Relaxed surfaces of MnAs2O6 (P-31m)

Miller indices refer to the conventional cell with roughly a = 4.8 Å, c = 4.7 Å. A slab's termination, or an adsorbate's site, needn't be the most stable one. Unless it was free, the lattice is the bulk crystal's, which may come from another functional.

A (0001) slab with CO added as an adsorbate (16 As, 1 C, 8 Mn and 49 O atoms), relaxed in r2SCAN+U with the first 22 atoms held:
74
Lattice="8.3334 0 0 0 9.6226 0 0 0 23.7012" pbc="T T F"
Mn 4.163 2.426 6.513
Mn 8.33 9.607 6.485
O 4.163 0.561 7.193
O 1.604 0.932 7.156
O 6.722 0.932 7.157
O 8.329 2.965 7.226
O 2.551 3.324 7.179
O 5.774 3.324 7.179
O 4.162 5.366 7.191
O 1.562 5.712 7.246
O 6.763 5.712 7.247
O 8.329 7.777 7.18
O 2.563 8.141 7.217
O 5.763 8.141 7.216
As 2.783 4.868 8.219
As 5.542 4.868 8.219
As 1.409 7.184 8.226
As 6.917 7.183 8.225
As 1.359 2.44 8.255
As 6.966 2.44 8.256
As 2.766 9.57 8.253
As 5.56 9.57 8.253
O 2.642 1.524 9.204
O 5.682 1.524 9.204
O 4.163 4.142 9.232
O 8.33 1.723 9.268
O 1.548 3.922 9.267
O 6.776 3.922 9.268
O 2.651 6.348 9.298
O 5.673 6.349 9.297
O 8.33 6.611 9.258
O 1.488 8.76 9.256
O 6.836 8.759 9.256
O 4.163 8.99 9.272
Mn 4.163 2.45 10.584
Mn 8.329 4.85 10.57
Mn 4.163 7.173 10.642
Mn 8.329 9.584 10.634
O 4.163 0.685 11.941
O 1.506 5.673 11.924
O 6.821 5.673 11.924
O 2.614 8.101 11.937
O 5.714 8.101 11.938
O 1.528 0.891 11.991
O 6.799 0.89 11.992
O 8.33 3.039 11.952
O 2.675 3.269 11.971
O 5.653 3.27 11.971
O 4.163 5.418 11.968
O 8.33 7.868 11.962
As 2.797 9.586 12.946
As 5.53 9.586 12.947
As 1.392 2.45 12.965
As 6.934 2.45 12.965
As 2.748 4.846 12.999
As 5.578 4.846 12.999
As 1.374 7.166 12.986
As 6.953 7.166 12.986
O 8.33 1.811 14.016
O 1.596 3.879 14.009
O 6.73 3.878 14.01
O 2.587 6.323 13.973
O 5.739 6.323 13.973
O 8.33 6.672 14.024
O 1.585 8.72 14.002
O 6.742 8.72 14.003
O 4.163 9.058 13.978
O 2.555 1.466 14.056
O 5.771 1.466 14.055
O 4.163 4.266 14.052
Mn 4.163 2.421 14.698
Mn 8.33 9.604 14.819
C 0.008 8.46 16.719
O 0.019 7.668 17.512

A (0001) slab with CO added as an adsorbate (16 As, 1 C, 8 Mn and 49 O atoms), relaxed in r2SCAN+U with the first 22 atoms held:
74
Lattice="8.3334 0 0 0 9.6226 0 0 0 23.7012" pbc="T T F"
Mn 4.163 2.426 6.513
Mn 8.33 9.607 6.485
O 4.163 0.561 7.193
O 1.604 0.932 7.156
O 6.722 0.932 7.157
O 8.329 2.965 7.226
O 2.551 3.324 7.179
O 5.774 3.324 7.179
O 4.162 5.366 7.191
O 1.562 5.712 7.246
O 6.763 5.712 7.247
O 8.329 7.777 7.18
O 2.563 8.141 7.217
O 5.763 8.141 7.216
As 2.783 4.868 8.219
As 5.542 4.868 8.219
As 1.409 7.184 8.226
As 6.917 7.183 8.225
As 1.359 2.44 8.255
As 6.966 2.44 8.256
As 2.766 9.57 8.253
As 5.56 9.57 8.253
O 2.641 1.523 9.206
O 5.683 1.523 9.206
O 4.163 4.141 9.23
O 8.33 1.721 9.268
O 1.547 3.923 9.265
O 6.778 3.923 9.266
O 2.652 6.349 9.297
O 5.673 6.35 9.297
O 8.33 6.613 9.26
O 1.489 8.76 9.257
O 6.836 8.759 9.257
O 4.163 8.99 9.272
Mn 4.163 2.447 10.585
Mn 8.33 4.849 10.57
Mn 4.163 7.183 10.643
Mn 8.33 9.579 10.631
O 4.163 0.673 11.933
O 8.33 3.036 11.945
O 2.657 3.274 11.941
O 5.671 3.275 11.94
O 4.163 5.42 11.947
O 1.504 5.683 11.92
O 6.824 5.682 11.921
O 1.514 0.88 12.015
O 6.815 0.879 12.012
O 8.33 7.894 11.997
O 2.61 8.106 11.953
O 5.718 8.105 11.952
As 1.398 2.46 12.961
As 6.93 2.459 12.959
As 2.753 4.84 12.979
As 5.574 4.84 12.979
As 1.38 7.161 13.001
As 6.948 7.16 13.002
As 2.805 9.593 12.958
As 5.524 9.593 12.957
O 2.582 1.49 14.043
O 5.745 1.488 14.038
O 8.33 1.847 14.028
O 1.598 3.889 13.996
O 6.727 3.887 13.997
O 4.163 4.222 14.003
O 2.601 6.308 13.969
O 5.726 6.308 13.969
O 8.331 6.67 14.034
O 1.621 8.707 14.045
O 6.707 8.707 14.045
O 4.164 9.064 13.988
Mn 8.331 9.599 14.674
Mn 4.163 2.418 14.839
C 4.383 3.192 16.889
O 4.558 3.782 17.828

A (0001) slab with H2O added as an adsorbate (16 As, 2 H, 8 Mn and 49 O atoms), relaxed in r2SCAN+U with the first 22 atoms held:
75
Lattice="8.3334 0 0 0 9.6226 0 0 0 23.7012" pbc="T T F"
Mn 4.163 2.426 6.513
Mn 8.33 9.607 6.485
O 4.163 0.561 7.193
O 1.604 0.932 7.156
O 6.722 0.932 7.157
O 8.329 2.965 7.226
O 2.551 3.324 7.179
O 5.774 3.324 7.179
O 4.162 5.366 7.191
O 1.562 5.712 7.246
O 6.763 5.712 7.247
O 8.329 7.777 7.18
O 2.563 8.141 7.217
O 5.763 8.141 7.216
As 2.783 4.868 8.219
As 5.542 4.868 8.219
As 1.409 7.184 8.226
As 6.917 7.183 8.225
As 1.359 2.44 8.255
As 6.966 2.44 8.256
As 2.766 9.57 8.253
As 5.56 9.57 8.253
O 2.642 1.524 9.204
O 5.682 1.524 9.204
O 4.163 4.143 9.233
O 8.33 1.723 9.269
O 1.549 3.922 9.267
O 6.776 3.922 9.268
O 2.651 6.348 9.298
O 5.674 6.348 9.297
O 8.33 6.609 9.257
O 1.487 8.761 9.255
O 6.838 8.76 9.256
O 4.163 8.99 9.272
Mn 4.163 2.45 10.587
Mn 8.33 4.849 10.57
Mn 4.162 7.169 10.637
Mn 8.329 9.59 10.637
O 4.16 0.688 11.942
O 1.51 5.673 11.924
O 6.819 5.674 11.927
O 2.616 8.103 11.928
O 5.71 8.102 11.922
O 1.529 0.896 11.989
O 6.795 0.898 11.983
O 8.33 3.045 11.956
O 2.677 3.27 11.979
O 5.652 3.273 11.979
O 4.165 5.42 11.976
O 8.331 7.852 11.954
As 2.793 9.587 12.948
As 5.53 9.588 12.94
As 1.389 2.449 12.971
As 6.936 2.45 12.97
As 2.749 4.845 13.004
As 5.579 4.846 13.005
As 1.385 7.173 12.972
As 6.945 7.176 12.97
O 8.329 1.814 14.017
O 1.597 3.88 14.016
O 6.73 3.88 14.017
O 2.586 6.326 13.973
O 5.746 6.329 13.977
O 0 6.653 14.015
O 1.572 8.719 13.987
O 6.751 8.725 13.976
O 4.164 9.053 13.972
O 2.552 1.462 14.06
O 5.771 1.463 14.055
O 4.165 4.271 14.062
Mn 4.161 2.42 14.696
Mn 8.332 9.621 14.895
H 0.004 7.31 15.624
O 8.208 8.02 16.315
H 7.315 7.853 16.636

A (0001) slab (16 As, 8 Mn and 48 O atoms), relaxed in r2SCAN+U with the first 22 atoms held:
72
Lattice="8.3334 0 0 0 9.6226 0 0 0 23.7012" pbc="T T F"
Mn 4.163 2.426 6.513
Mn 8.33 9.607 6.485
O 4.163 0.561 7.193
O 1.604 0.932 7.156
O 6.722 0.932 7.157
O 8.329 2.965 7.226
O 2.551 3.324 7.179
O 5.774 3.324 7.179
O 4.162 5.366 7.191
O 1.562 5.712 7.246
O 6.763 5.712 7.247
O 8.329 7.777 7.18
O 2.563 8.141 7.217
O 5.763 8.141 7.216
As 2.783 4.868 8.219
As 5.542 4.868 8.219
As 1.409 7.184 8.226
As 6.917 7.183 8.225
As 1.359 2.44 8.255
As 6.966 2.44 8.256
As 2.766 9.57 8.253
As 5.56 9.57 8.253
O 2.642 1.523 9.205
O 5.683 1.523 9.205
O 4.163 4.141 9.231
O 8.33 1.722 9.268
O 1.548 3.923 9.266
O 6.777 3.922 9.267
O 2.652 6.349 9.297
O 5.672 6.35 9.297
O 8.33 6.613 9.259
O 1.489 8.76 9.256
O 6.836 8.759 9.256
O 4.163 8.991 9.273
Mn 4.163 2.448 10.583
Mn 8.33 4.851 10.57
Mn 4.163 7.178 10.644
Mn 8.329 9.582 10.632
O 4.163 0.684 11.946
O 8.33 3.04 11.942
O 1.507 5.68 11.918
O 6.82 5.679 11.918
O 2.611 8.106 11.948
O 5.716 8.107 11.948
O 1.517 0.885 12.008
O 6.809 0.884 12.008
O 2.671 3.27 11.959
O 5.656 3.27 11.959
O 4.163 5.418 11.956
O 8.33 7.888 11.983
As 1.393 2.46 12.961
As 6.933 2.46 12.961
As 2.751 4.847 12.99
As 5.575 4.847 12.99
As 1.376 7.162 12.995
As 6.951 7.162 12.995
As 2.799 9.589 12.958
As 5.527 9.589 12.958
O 8.33 1.845 14.021
O 1.598 3.888 13.999
O 6.728 3.887 13.999
O 4.163 4.256 14.035
O 2.596 6.318 13.969
O 5.73 6.318 13.968
O 8.33 6.664 14.024
O 1.608 8.707 14.035
O 6.718 8.707 14.035
O 4.163 9.064 13.988
O 2.555 1.474 14.057
O 5.77 1.474 14.056
Mn 4.163 2.423 14.724
Mn 8.33 9.604 14.703
